Relaxed point defects in CdGa4SSb4 (Cm)

Each is one defect in a periodic cell, named by the atoms that it adds and removes. Nearby atoms may have rearranged, and its site needn't be the most stable one. Unless it was free, the lattice is the bulk crystal's, which may come from another functional.

One interstitial Sb atom (Cd5Ga20S5Sb21, charge -3), loosely relaxed in r2SCAN:
51
Lattice="-5.1408 0 9.1685 -7.1036 10.7815 -0.0203 -7.1036 -10.7815 -0.0203" pbc="T T T"
Ga -7.028 2.247 0.025
Ga -6.869 6.566 -0.001
Sb -6.443 -8.661 1.147
Sb -6.45 -4.403 1.067
Sb -6.415 0.015 1.296
Sb -6.44 4.368 1.429
Sb -13.501 -2.137 1.464
Ga -10.92 2.211 1.624
Ga -3.83 -4.306 1.671
Ga -10.867 -2.025 1.72
Ga -3.842 -0.039 1.766
Ga -11.032 -6.555 2.051
Sb -10.317 -4.243 3.071
Sb -10.215 0.127 3.1
Sb -10.369 4.335 3.089
Sb -3.334 -2.204 3.194
Sb -3.252 1.978 3.301
Ga -7.734 -4.36 3.395
Ga -7.725 -8.747 3.457
Ga -7.676 0.05 3.609
Ga -7.843 4.3 3.675
Ga -7.864 8.543 3.689
Sb -7.138 -6.525 4.829
Sb -14.043 -0.061 4.831
Sb -7.354 -2.232 4.909
Sb -7.179 2.186 5.112
Sb -7.22 6.462 5.12
Cd -11.537 -3.986 5.528
Cd -11.406 0.103 5.591
Cd -11.581 4.249 5.597
Cd -11.835 8.295 5.614
Cd -10.573 -9.307 6.154
Sb -12.013 -7.02 6.348
Ga -15.555 0.307 6.945
S -10.897 -1.93 7.095
S -10.956 2.204 7.111
S -10.877 6.315 7.089
Ga -15.246 4.489 7.181
S -10.183 -5.35 7.343
Ga -8.515 -2.148 7.271
Ga -8.594 2.243 7.329
S -11.256 10.03 7.308
Ga -8.517 6.505 7.416
Sb -14.907 -1.92 8.459
Sb -14.686 2.27 8.529
Sb -7.833 0.026 8.597
Sb -14.573 6.6 8.616
Sb -7.998 4.322 8.848
Ga -12.489 -6.614 8.901
Ga -12.294 -2.117 9.042
Ga -5.282 -0.144 9.167

One interstitial Sb atom (Cd5Ga20S5Sb21, charge +2, atomic moments summing to 0.5 μB), loosely relaxed in r2SCAN:
51
Lattice="-5.1408 0 9.1685 -7.1036 10.7815 -0.0203 -7.1036 -10.7815 -0.0203" pbc="T T T"
Ga -7.045 -6.401 0.007
Ga -7.056 2.226 -0.02
Sb -13.516 -2.091 1.226
Sb -6.414 -4.23 1.335
Sb -13.469 2.206 1.299
Sb -6.398 4.385 1.31
Sb -6.404 0.088 1.366
Ga -10.903 -6.464 1.805
Ga -10.933 -2.105 1.832
Ga -3.808 0.079 1.827
Ga -10.892 2.193 1.81
Ga -10.918 6.506 1.814
Sb -10.305 -8.595 3.233
Sb -10.34 -4.296 3.207
Sb -3.323 -2.096 3.234
Sb -10.313 0.059 3.225
Sb -10.377 4.346 3.208
Ga -7.807 4.201 3.511
Ga -7.858 8.74 3.454
Ga -7.718 -8.509 3.563
Ga -7.744 -4.247 3.666
Ga -7.735 0.032 3.652
Sb -12.557 -2.322 5.037
Sb -7.535 6.416 4.994
Sb -7.19 -6.412 5.072
Sb -7.186 -2.104 5.089
Sb -14.332 0.1 5.078
Sb -7.19 2.184 5.08
Cd -11.901 -5.234 5.365
Cd -11.582 -8.744 5.696
Cd -11.596 4.459 5.714
Cd -11.596 8.651 5.748
Cd -11.461 0.458 5.757
S -17.972 0.001 7.094
S -10.888 6.547 7.136
S -10.896 -6.629 7.177
S -10.806 -1.758 7.204
S -10.845 2.421 7.197
Ga -8.514 -6.425 7.328
Ga -8.488 -2.056 7.357
Ga -15.625 0.038 7.384
Ga -8.474 2.228 7.367
Ga -8.535 6.53 7.451
Sb -7.774 -4.254 8.64
Sb -14.814 2.217 8.64
Sb -14.791 -6.42 8.656
Sb -14.774 -2.096 8.668
Sb -7.693 0.073 8.673
Ga -12.182 -10.687 9.088
Ga -12.132 -2.044 9.13
Ga -12.244 6.524 9.089

One interstitial Sb atom (Cd5Ga20S5Sb21, charge -2, atomic moments summing to 0.5 μB), loosely relaxed in r2SCAN:
51
Lattice="-5.1408 0 9.1685 -7.1036 10.7815 -0.0203 -7.1036 -10.7815 -0.0203" pbc="T T T"
Ga -6.887 6.545 -0.009
Sb -6.435 -4.427 1.087
Sb -6.417 -8.652 1.199
Sb -6.435 0.014 1.303
Sb -13.469 -2.145 1.42
Sb -6.499 4.329 1.383
Ga -3.825 -4.34 1.685
Ga -3.833 -0.055 1.711
Ga -10.91 2.213 1.681
Ga -10.85 -2.072 1.753
Ga -3.989 4.256 2.04
Sb -10.313 -4.266 3.112
Sb -3.325 -2.204 3.149
Sb -10.269 0.094 3.13
Sb -10.352 4.334 3.136
Sb -3.231 2 3.193
Ga -7.718 -4.349 3.413
Ga -7.737 -8.718 3.478
Ga -7.717 0.043 3.628
Ga -7.865 8.539 3.632
Ga -7.815 4.281 3.68
Sb -7.139 -6.514 4.842
Sb -7.288 -2.224 4.928
Sb -14.243 -0.062 4.91
Sb -7.137 2.166 5.111
Sb -7.201 6.474 5.087
Cd -11.538 -3.882 5.545
Cd -11.566 0.119 5.589
Cd -11.588 4.274 5.628
Cd -11.733 8.37 5.613
Cd -10.621 -9.192 5.948
Sb -12.008 -6.928 6.401
S -10.872 -1.876 7.107
Ga -15.653 0.096 7.137
S -10.964 2.193 7.087
S -10.872 6.364 7.089
Ga -8.192 -6.287 7.183
S -10.205 -5.294 7.345
Ga -8.492 -2.158 7.263
Ga -8.586 2.214 7.31
S -11.01 10.198 7.256
Ga -8.505 6.454 7.381
Sb -14.834 -2.05 8.534
Sb -14.812 2.234 8.501
Sb -7.753 0.01 8.565
Sb -14.587 6.579 8.62
Sb -8.019 4.29 8.839
Ga -12.509 -6.63 8.954
Ga -12.218 -2.14 9.068
Ga -12.229 2.195 9.124
Ga -12.276 10.681 9.138

One interstitial Ga atom (Cd5Ga21S5Sb20, charge +3), loosely relaxed in r2SCAN:
51
Lattice="-5.1408 0 9.1685 -7.1036 10.7815 -0.0203 -7.1036 -10.7815 -0.0203" pbc="T T T"
Sb -13.404 2.153 1.152
Sb -6.382 -4.309 1.337
Sb -13.47 -2.154 1.337
Sb -6.409 -0.03 1.335
Sb -6.416 4.329 1.341
Ga -10.911 -6.421 1.812
Ga -3.802 -0.086 1.841
Ga -10.87 -2.158 1.858
Ga -10.84 2.144 1.866
Ga -10.898 6.459 1.861
Sb -10.236 -8.637 3.065
Sb -10.337 -4.319 3.247
Sb -10.323 4.309 3.238
Sb -10.316 -0.011 3.255
Sb -10.333 8.594 3.252
Ga -14.668 2.17 3.408
Ga -7.759 -4.306 3.599
Ga -7.704 -0.035 3.646
Ga -7.72 4.365 3.643
Ga -7.749 8.618 3.614
Sb -7.131 -6.458 5.041
Sb -14.229 -0.008 5.007
Sb -7.208 2.162 5.005
Sb -7.196 -2.191 5.066
Sb -7.209 6.492 5.096
Cd -11.631 -8.641 5.679
Cd -11.603 -4.292 5.723
Cd -11.593 8.591 5.741
Cd -11.495 0.035 5.764
Ga -15.997 2.158 5.762
Cd -11.498 4.294 5.754
S -10.88 -6.418 7.104
S -10.914 -2.137 7.094
S -18.007 -0.052 7.09
S -10.842 2.172 7.122
S -10.924 6.46 7.122
Ga -8.546 -2.135 7.319
Ga -8.453 2.154 7.349
Ga -8.559 6.456 7.338
Ga -15.601 -0.059 7.402
Ga -8.479 -6.392 7.455
Sb -7.714 -4.231 8.704
Sb -14.805 -2.215 8.674
Sb -7.719 -0.008 8.656
Sb -14.756 2.165 8.684
Sb -7.717 4.32 8.658
Ga -12.172 -6.415 9.084
Ga -12.159 -2.171 9.101
Ga -19.283 -0.054 9.081
Ga -12.091 2.154 9.139
Ga -12.172 6.494 9.136

One interstitial Ga atom (Cd5Ga21S5Sb20, charge +1), relaxed in r2SCAN:
51
Lattice="-5.1408 0 9.1685 -7.1036 10.7815 -0.0203 -7.1036 -10.7815 -0.0203" pbc="T T T"
Sb -6.371 -4.333 1.287
Sb -13.481 -2.182 1.3
Sb -6.392 -0.014 1.336
Sb -13.483 2.136 1.272
Sb -6.388 4.289 1.324
Ga -10.804 -6.49 1.742
Ga -10.886 -2.154 1.8
Ga -3.793 -0.051 1.817
Ga -10.897 2.115 1.798
Ga -10.891 6.471 1.8
Sb -10.252 -8.686 3.182
Sb -10.244 -4.295 3.193
Sb -10.311 -0.019 3.213
Sb -10.43 4.29 3.201
Sb -10.311 8.599 3.213
Ga -7.663 -4.331 3.615
Ga -7.743 -0.037 3.616
Ga -14.778 2.16 3.599
Ga -7.881 4.299 3.613
Ga -7.733 8.649 3.593
Ga -12.222 -6.471 4.179
Sb -14.275 -0.005 5.031
Sb -7.211 6.49 5.046
Sb -7.176 -6.479 5.069
Sb -7.172 -2.173 5.053
Sb -7.24 2.114 5.059
Cd -11.571 -8.844 5.714
Cd -11.54 -4.116 5.743
Cd -11.573 0.02 5.697
Cd -11.574 8.564 5.699
Cd -11.591 4.29 5.75
S -10.898 -6.472 7.049
S -10.857 -2.075 7.149
S -17.963 -0.085 7.104
S -10.877 2.156 7.11
S -10.871 6.447 7.106
Ga -8.538 -6.484 7.314
Ga -8.472 -2.183 7.332
Ga -15.584 -0.012 7.304
Ga -8.508 6.474 7.332
Ga -8.517 2.112 7.355
Sb -14.804 -2.165 8.626
Sb -14.82 2.154 8.62
Sb -7.672 4.296 8.58
Sb -14.811 6.432 8.626
Sb -7.688 -0.035 8.65
Ga -12.14 -6.486 9.066
Ga -12.18 -2.158 9.131
Ga -19.269 -0.03 9.1
Ga -12.182 2.128 9.104
Ga -12.169 6.456 9.103

One interstitial Ga atom (Cd5Ga21S5Sb20, charge +2, atomic moments summing to 0.6 μB), loosely relaxed in r2SCAN:
51
Lattice="-5.1408 0 9.1685 -7.1036 10.7815 -0.0203 -7.1036 -10.7815 -0.0203" pbc="T T T"
Sb -13.413 2.155 1.172
Sb -6.381 -4.311 1.338
Sb -13.472 -2.161 1.325
Sb -6.397 -0.021 1.339
Sb -6.396 4.321 1.344
Ga -10.9 -6.423 1.805
Ga -3.796 -0.084 1.822
Ga -10.882 -2.162 1.853
Ga -10.852 2.145 1.866
Ga -10.902 6.468 1.863
Sb -3.175 2.139 3.102
Sb -10.327 -4.319 3.245
Sb -10.306 -0.016 3.244
Sb -10.31 4.311 3.233
Sb -10.324 8.606 3.255
Ga -14.714 2.165 3.421
Ga -7.755 -4.294 3.604
Ga -7.716 -0.027 3.643
Ga -7.724 4.356 3.639
Ga -7.751 8.611 3.607
Sb -7.13 -6.445 5.048
Sb -14.228 -0.018 5.013
Sb -7.22 2.163 5.026
Sb -7.185 -2.181 5.074
Sb -7.195 6.491 5.084
Cd -11.66 -8.648 5.685
Cd -11.597 -4.281 5.725
Cd -11.505 0.033 5.748
Cd -11.506 4.287 5.741
Cd -11.591 8.591 5.742
Ga -16.028 2.159 5.767
S -10.878 -6.402 7.108
S -10.901 -2.13 7.105
S -17.992 -0.062 7.095
S -10.848 2.168 7.127
S -10.908 6.454 7.118
Ga -8.535 -2.144 7.32
Ga -8.542 6.461 7.329
Ga -8.476 -6.39 7.437
Ga -15.585 -0.058 7.394
Ga -8.465 2.157 7.357
Sb -7.706 -0.014 8.644
Sb -7.705 -4.238 8.71
Sb -14.801 -2.213 8.671
Sb -14.76 2.165 8.686
Sb -7.708 4.325 8.653
Ga -12.169 -6.417 9.086
Ga -12.159 -2.165 9.111
Ga -19.278 -0.051 9.079
Ga -12.11 2.155 9.14
Ga -12.164 6.478 9.132

S in place of one Ga atom (Cd5Ga19S6Sb20, charge +3), loosely relaxed in r2SCAN:
50
Lattice="-5.1408 0 9.1685 -7.1036 10.7815 -0.0203 -7.1036 -10.7815 -0.0203" pbc="T T T"
S -0.255 -0.005 0.277
Sb -6.374 -4.366 1.322
Sb -6.448 -0.008 1.298
Sb -6.372 4.372 1.335
Sb -13.553 2.153 1.356
Sb -6.484 8.62 1.396
Ga -10.867 -6.43 1.824
Ga -10.862 -2.108 1.786
Ga -10.844 2.069 1.755
Ga -10.879 6.42 1.803
Ga -3.874 -0.002 2.016
Sb -10.319 -8.585 3.205
Sb -10.331 -4.273 3.212
Sb -10.293 -0.01 3.232
Sb -10.387 4.245 3.182
Sb -10.344 8.565 3.205
Ga -7.715 -4.281 3.608
Ga -7.778 4.304 3.589
Ga -14.864 -2.155 3.723
Ga -7.653 0.011 3.657
Ga -14.84 2.181 3.688
Sb -7.113 -2.145 5.037
Sb -14.144 0.012 4.971
Sb -7.137 2.173 5.033
Sb -7.194 -6.431 5.066
Sb -7.21 6.425 5.057
Cd -11.493 -8.69 5.727
Cd -11.588 -4.321 5.699
Cd -11.576 4.306 5.714
Cd -11.445 0.008 5.762
Cd -11.466 8.708 5.754
S -17.699 0.018 6.833
S -10.906 -6.47 7.075
S -10.837 -2.152 7.091
S -10.832 2.165 7.107
S -10.888 6.486 7.064
Ga -15.47 0.009 7.236
Ga -8.54 -6.487 7.326
Ga -8.442 -2.203 7.327
Ga -8.442 2.22 7.318
Ga -8.523 6.492 7.326
Sb -14.83 -6.427 8.641
Sb -7.729 -4.352 8.644
Sb -14.797 -2.142 8.6
Sb -14.767 2.154 8.589
Sb -7.9 0.005 8.805
Ga -12.197 -6.488 9.035
Ga -12.194 6.488 9.025
Ga -12.152 -2.208 9.082
Ga -12.129 2.217 9.104

S in place of one Ga atom (Cd5Ga19S6Sb20, charge +1), relaxed in r2SCAN:
50
Lattice="-5.1408 0 9.1685 -7.1036 10.7815 -0.0203 -7.1036 -10.7815 -0.0203" pbc="T T T"
Sb -6.46 -8.673 1.302
Sb -6.342 -4.316 1.344
Sb -6.354 4.317 1.343
Sb -6.469 8.675 1.321
Sb -6.375 -0.005 1.373
Ga -10.854 -6.513 1.844
Ga -10.977 -2.105 1.779
Ga -10.967 2.095 1.752
Ga -3.796 -0.015 1.916
Ga -10.844 6.498 1.857
Sb -10.327 -4.292 3.137
Sb -10.326 4.265 3.133
Sb -10.323 0 3.182
Sb -10.301 -8.654 3.291
Sb -10.3 8.636 3.309
Ga -7.767 -4.289 3.586
Ga -7.764 0.015 3.638
Ga -14.825 2.181 3.641
Ga -7.765 4.295 3.601
Ga -14.82 -2.142 3.668
Sb -7.174 -6.426 5.036
Sb -7.244 -2.163 5.032
Sb -13.966 0.026 5.044
Sb -7.199 2.17 5.043
Sb -7.169 6.441 5.033
Cd -11.556 -4.368 5.663
Cd -11.565 4.339 5.658
Cd -11.627 -8.745 5.761
Cd -11.292 0.012 5.789
Cd -11.681 8.671 5.754
S -10.893 -6.501 7.094
S -10.871 -2.203 7.096
S -10.839 2.227 7.102
S -10.898 6.489 7.091
S -4.098 -0.043 7.164
Ga -8.537 -6.482 7.269
Ga -8.502 -2.198 7.33
S -15.209 0.022 7.313
Ga -8.472 2.193 7.331
Ga -8.54 6.485 7.261
Sb -14.793 -6.413 8.649
Sb -14.717 -2.16 8.634
Sb -14.678 2.164 8.619
Sb -7.858 -0.004 8.694
Sb -14.8 6.426 8.652
Ga -12.152 -6.453 9.12
Ga -12.071 -2.153 9.132
Ga -5.268 -0.004 9.08
Ga -12.04 2.152 9.131
Ga -12.156 6.466 9.122

S in place of one Ga atom (Cd5Ga19S6Sb20, charge +2, atomic moments summing to 0.6 μB), loosely relaxed in r2SCAN:
50
Lattice="-5.1408 0 9.1685 -7.1036 10.7815 -0.0203 -7.1036 -10.7815 -0.0203" pbc="T T T"
S -0.272 -0.003 0.268
Sb -6.374 -4.352 1.332
Sb -6.44 -0.007 1.308
Sb -6.373 4.361 1.337
Sb -13.552 -2.163 1.366
Sb -13.541 2.152 1.358
Ga -10.846 2.062 1.743
Ga -10.873 -6.435 1.824
Ga -10.846 -2.09 1.767
Ga -10.882 6.431 1.809
Ga -3.889 0 2.019
Sb -10.321 -8.583 3.219
Sb -10.332 -4.265 3.198
Sb -10.275 -0.005 3.231
Sb -10.38 4.246 3.173
Sb -10.337 8.572 3.221
Ga -7.726 -4.268 3.623
Ga -7.776 4.285 3.6
Ga -14.865 -2.161 3.684
Ga -7.677 0.004 3.652
Ga -14.854 2.171 3.675
Sb -14.137 0.002 4.962
Sb -7.122 2.158 5.047
Sb -7.198 -6.434 5.061
Sb -7.102 -2.138 5.061
Sb -7.211 6.426 5.051
Cd -11.493 -8.691 5.742
Cd -11.59 -4.316 5.692
Cd -11.46 0.007 5.746
Cd -11.58 4.3 5.705
Cd -11.473 8.704 5.759
S -17.717 0.013 6.875
S -10.896 -6.461 7.083
S -10.839 -2.149 7.098
S -10.831 2.163 7.113
S -10.887 6.476 7.072
Ga -15.483 0.008 7.192
Ga -8.527 -6.485 7.327
Ga -8.448 -2.19 7.327
Ga -8.442 2.217 7.317
Ga -8.52 6.491 7.323
Sb -14.822 -6.427 8.64
Sb -7.726 -4.342 8.648
Sb -14.789 -2.13 8.577
Sb -14.766 2.14 8.574
Sb -7.907 0.011 8.816
Ga -12.193 6.485 9.037
Ga -12.189 -6.482 9.05
Ga -12.158 -2.199 9.087
Ga -12.142 2.206 9.105

Cd in place of one S atom (Cd6Ga20S4Sb20, charge -2), relaxed in r2SCAN:
50
Lattice="-5.1408 0 9.1685 -7.1036 10.7815 -0.0203 -7.1036 -10.7815 -0.0203" pbc="T T T"
Ga -6.98 6.451 0
Sb -13.535 2.041 1.198
Sb -13.53 -2.119 1.297
Sb -6.436 -0.022 1.348
Sb -6.354 -4.315 1.401
Sb -6.351 4.289 1.369
Ga -10.9 -2.099 1.741
Ga -10.92 2.094 1.722
Ga -10.821 -6.496 1.798
Ga -10.86 6.49 1.855
Ga -3.905 0.015 2.007
Sb -10.301 -4.266 3.142
Sb -10.34 4.259 3.138
Sb -10.236 0.006 3.198
Sb -10.349 -8.581 3.304
Sb -10.33 8.623 3.34
Ga -7.732 -8.627 3.546
Ga -7.777 4.266 3.632
Ga -7.713 8.61 3.618
Ga -7.73 -4.268 3.677
Ga -7.685 0.019 3.663
Sb -14.041 0.013 4.873
Sb -7.219 -6.474 5.044
Sb -7.231 6.447 5.049
Sb -7.133 -2.129 5.135
Sb -7.106 2.182 5.078
Cd -11.614 -4.199 5.609
Cd -11.603 4.213 5.637
Cd -11.411 0.01 5.711
Cd -11.489 -8.322 5.927
Cd -11.51 8.442 5.933
Ga -15.525 -0.064 6.972
Cd -17.994 0.133 6.998
S -10.894 -2.142 7.112
S -10.878 2.164 7.121
S -10.817 -6.132 7.175
S -10.846 6.259 7.154
Ga -8.488 2.136 7.325
Ga -8.46 -6.475 7.371
Ga -8.527 -2.151 7.375
Ga -8.461 6.462 7.369
Sb -14.805 2.059 8.542
Sb -14.748 -6.484 8.62
Sb -14.775 -2.094 8.557
Sb -14.761 6.478 8.668
Sb -7.942 -0.004 8.792
Ga -5.348 -0.12 8.947
Ga -12.109 -6.472 9.147
Ga -12.187 -2.214 9.14
Ga -12.198 2.166 9.133

Cd in place of one S atom (Cd6Ga20S4Sb20, charge -4), loosely relaxed in r2SCAN:
50
Lattice="-5.1408 0 9.1685 -7.1036 10.7815 -0.0203 -7.1036 -10.7815 -0.0203" pbc="T T T"
Ga -6.975 -6.372 -0.011
Ga -6.961 2.198 0.018
Ga -6.957 6.536 -0.006
Sb -13.559 -1.93 1.238
Sb -6.411 -0.045 1.317
Sb -6.42 -8.508 1.428
Sb -6.344 -4.235 1.376
Sb -6.323 4.345 1.388
Ga -10.932 -2.122 1.701
Ga -10.897 2.147 1.844
Ga -10.826 6.403 1.804
Ga -10.832 -6.614 1.853
Ga -3.852 -0.045 1.949
Sb -10.406 -4.329 3.125
Sb -10.244 -0.027 3.2
Sb -10.218 4.262 3.243
Sb -10.278 8.523 3.214
Sb -3.317 2.076 3.444
Ga -7.852 -4.343 3.581
Ga -14.773 -2.185 3.615
Ga -7.671 0.031 3.637
Ga -7.797 -8.656 3.677
Ga -7.634 4.213 3.723
Sb -7.238 -2.221 4.981
Sb -14.163 0.003 5.046
Sb -7.255 -6.47 5.06
Sb -7.178 6.447 5.114
Sb -6.939 2.086 5.158
Cd -11.646 4.146 5.63
Cd -11.679 8.175 5.575
Cd -11.552 -4.338 5.716
Cd -11.477 -0.064 5.695
Cd -11.263 -9.14 6.303
S -10.814 -2.18 7.11
Ga -15.789 0.492 7.078
S -10.883 2.11 7.123
S -10.888 6.116 7.148
S -10.823 -6.411 7.163
Ga -8.436 -2.09 7.328
Ga -8.476 2.157 7.322
Ga -8.464 -6.38 7.39
Ga -8.536 6.524 7.38
Cd -10.714 9.769 7.376
Sb -14.936 -1.9 8.446
Sb -14.764 -6.442 8.649
Sb -14.739 6.532 8.627
Sb -14.71 2.279 8.705
Ga -12.245 -10.361 8.816
Sb -7.797 0.048 8.764
Ga -12.292 -2.202 9.046

Cd in place of one S atom (Cd6Ga20S4Sb20, charge +1, atomic moments summing to 0.5 μB), relaxed in r2SCAN:
50
Lattice="-5.1408 0 9.1685 -7.1036 10.7815 -0.0203 -7.1036 -10.7815 -0.0203" pbc="T T T"
Sb -13.5 -2.114 1.251
Sb -6.437 0.006 1.346
Sb -13.492 2.14 1.266
Sb -6.357 -4.305 1.368
Sb -6.354 4.32 1.367
Ga -10.847 -6.466 1.849
Ga -10.894 -2.12 1.785
Ga -10.888 2.116 1.781
Ga -10.869 6.44 1.849
Ga -3.882 -0.011 1.958
Sb -10.237 -8.638 3.227
Sb -10.312 -4.271 3.201
Sb -10.288 -0.002 3.217
Sb -10.31 4.264 3.194
Sb -10.255 8.613 3.24
Ga -7.734 -4.305 3.635
Ga -14.767 -2.173 3.596
Ga -7.721 -0.002 3.648
Ga -14.757 2.171 3.603
Ga -7.744 4.304 3.636
Sb -14.079 -0.005 4.917
Sb -7.176 -6.449 5.066
Sb -7.227 -2.144 5.104
Sb -7.247 2.146 5.097
Sb -7.188 6.454 5.066
Cd -11.671 -8.195 5.551
Cd -11.648 8.27 5.592
Cd -11.585 -4.26 5.685
Cd -11.427 0.002 5.748
Cd -11.57 4.251 5.684
Cd -17.991 -0.026 6.965
S -10.847 -6.357 7.148
S -10.885 -2.158 7.122
Ga -15.391 -0.015 7.141
S -10.885 2.17 7.132
S -10.858 6.377 7.129
Ga -8.467 -6.483 7.353
Ga -8.525 -2.181 7.397
Ga -8.523 2.168 7.399
Ga -8.473 6.478 7.353
Sb -14.773 -2.126 8.614
Sb -14.787 2.123 8.606
Sb -14.785 -6.453 8.655
Sb -14.791 6.45 8.668
Sb -7.887 -0.004 8.751
Ga -12.153 -6.45 9.142
Ga -12.155 -2.174 9.135
Ga -5.302 0.024 9.127
Ga -12.16 2.19 9.137
Ga -12.152 6.466 9.135

Cd in place of one S atom (Cd6Ga20S4Sb20, charge -1, atomic moments summing to 0.4 μB), relaxed in r2SCAN:
50
Lattice="-5.1408 0 9.1685 -7.1036 10.7815 -0.0203 -7.1036 -10.7815 -0.0203" pbc="T T T"
Ga -6.979 -6.463 -0.006
Ga -6.986 6.466 -0.014
Sb -13.516 2.078 1.234
Sb -13.522 -2.096 1.256
Sb -6.35 -4.306 1.396
Sb -6.444 -0.009 1.354
Sb -6.35 4.306 1.371
Ga -10.903 -2.105 1.747
Ga -10.901 2.09 1.732
Ga -10.829 -6.475 1.828
Ga -10.859 6.468 1.863
Ga -3.915 0.012 1.998
Sb -10.308 -4.26 3.17
Sb -10.254 -0.004 3.201
Sb -10.326 4.25 3.157
Sb -10.293 -8.601 3.275
Sb -10.286 8.626 3.294
Ga -14.779 -2.161 3.58
Ga -14.79 2.155 3.565
Ga -7.763 4.286 3.635
Ga -7.733 -4.279 3.666
Ga -7.709 0.013 3.656
Sb -14.028 0.001 4.896
Sb -7.201 -6.461 5.057
Sb -7.172 -2.129 5.128
Sb -7.181 2.17 5.092
Sb -7.218 6.457 5.051
Cd -11.606 -4.242 5.644
Cd -11.4 0.005 5.725
Cd -11.588 4.234 5.653
Cd -11.576 -8.324 5.769
Cd -11.565 8.383 5.769
Ga -15.494 -0.058 7.01
Cd -17.989 0.078 6.997
S -10.888 -2.162 7.117
S -10.885 2.172 7.13
S -10.846 6.32 7.139
S -10.837 -6.257 7.162
Ga -8.462 -6.48 7.371
Ga -8.529 -2.163 7.393
Ga -8.512 2.146 7.372
Ga -8.459 6.47 7.368
Sb -14.759 -6.472 8.641
Sb -14.763 -2.101 8.575
Sb -14.795 2.073 8.552
Sb -14.772 6.464 8.675
Sb -7.942 -0.006 8.795
Ga -5.349 -0.03 8.981
Ga -12.173 -2.199 9.14
Ga -12.189 2.18 9.138

Cd in place of one S atom (Cd6Ga20S4Sb20, charge -3, atomic moments summing to 0.5 μB), loosely relaxed in r2SCAN:
50
Lattice="-5.1408 0 9.1685 -7.1036 10.7815 -0.0203 -7.1036 -10.7815 -0.0203" pbc="T T T"
Ga -6.974 -6.396 -0.021
Ga -6.974 2.199 0.01
Ga -6.959 6.532 0.005
Sb -13.557 -1.935 1.23
Sb -6.412 -0.023 1.345
Sb -6.346 -4.258 1.375
Sb -13.515 2.227 1.355
Sb -6.329 4.341 1.392
Ga -10.927 -2.107 1.705
Ga -10.89 2.136 1.818
Ga -10.831 6.415 1.813
Ga -10.831 -6.58 1.866
Ga -3.863 -0.023 1.98
Sb -10.379 -4.301 3.131
Sb -10.247 -0.018 3.208
Sb -10.231 4.256 3.229
Sb -10.274 8.541 3.227
Sb -10.404 -8.682 3.429
Ga -7.781 -8.644 3.633
Ga -7.819 -4.323 3.599
Ga -14.772 -2.185 3.61
Ga -7.682 0.037 3.657
Ga -7.646 4.222 3.724
Sb -7.245 -2.197 5.037
Sb -14.125 0.013 4.987
Sb -7.252 -6.472 5.05
Sb -7.171 6.448 5.109
Sb -6.952 2.096 5.166
Cd -11.643 4.141 5.634
Cd -11.678 8.114 5.574
Cd -11.544 -4.326 5.702
Cd -11.458 -0.057 5.71
Cd -11.262 -9.082 6.318
Ga -15.761 0.458 6.981
S -10.843 -2.179 7.13
S -10.885 2.116 7.125
S -10.823 -6.398 7.155
S -10.877 6.127 7.153
Ga -8.489 2.16 7.327
Ga -8.462 -6.41 7.385
Ga -8.47 -2.109 7.37
Ga -8.511 6.515 7.385
Cd -10.715 9.774 7.375
Sb -14.9 -1.919 8.462
Sb -14.741 6.51 8.638
Sb -14.764 -6.452 8.655
Sb -14.722 2.227 8.668
Sb -7.851 0.048 8.78
Ga -5.22 0.391 8.799
Ga -12.273 -2.18 9.093

Cd in place of one Sb atom (Cd6Ga20S5Sb19, charge +1), relaxed in r2SCAN:
50
Lattice="-5.1408 0 9.1685 -7.1036 10.7815 -0.0203 -7.1036 -10.7815 -0.0203" pbc="T T T"
Sb -13.504 -2.149 1.299
Sb -13.454 2.172 1.281
Sb -6.414 4.217 1.269
Sb -6.358 -4.294 1.378
Cd -6.402 0.024 1.408
Ga -10.948 -6.466 1.804
Ga -10.898 -2.147 1.807
Ga -10.823 2.154 1.778
Ga -10.847 6.445 1.834
Ga -3.687 -0.014 1.976
Sb -10.188 -0.004 3.142
Sb -10.313 -8.58 3.236
Sb -10.337 -4.305 3.192
Sb -10.303 4.29 3.218
Sb -10.309 8.592 3.27
Ga -7.765 -4.314 3.641
Ga -14.805 -2.144 3.602
Ga -14.781 2.125 3.571
Ga -7.716 4.271 3.587
Ga -7.6 -0.147 3.724
Sb -7.236 -6.479 5.042
Sb -14.258 -0.004 5.023
Sb -7.136 2.13 5.036
Sb -7.189 6.453 5.027
Sb -7.213 -2.24 5.193
Cd -11.51 0.032 5.623
Cd -11.554 -8.587 5.737
Cd -11.593 -4.267 5.696
Cd -11.616 4.406 5.662
Cd -11.593 8.629 5.753
S -10.827 2.24 6.918
S -10.918 -6.407 7.108
S -10.922 -2.095 7.141
S -17.996 0.027 7.083
S -10.873 6.489 7.123
Ga -8.543 -6.473 7.328
Ga -15.608 0.061 7.31
Ga -8.504 2.151 7.285
Ga -8.496 6.431 7.305
Ga -8.555 -2.17 7.437
Sb -14.84 -2.121 8.618
Sb -14.755 2.195 8.6
Sb -7.787 0.027 8.709
Sb -7.709 4.31 8.651
Sb -14.806 6.446 8.655
Ga -12.024 1.96 8.955
Ga -12.186 -6.438 9.109
Ga -12.229 -2.222 9.101
Ga -19.283 0.014 9.094
Ga -12.158 6.441 9.134
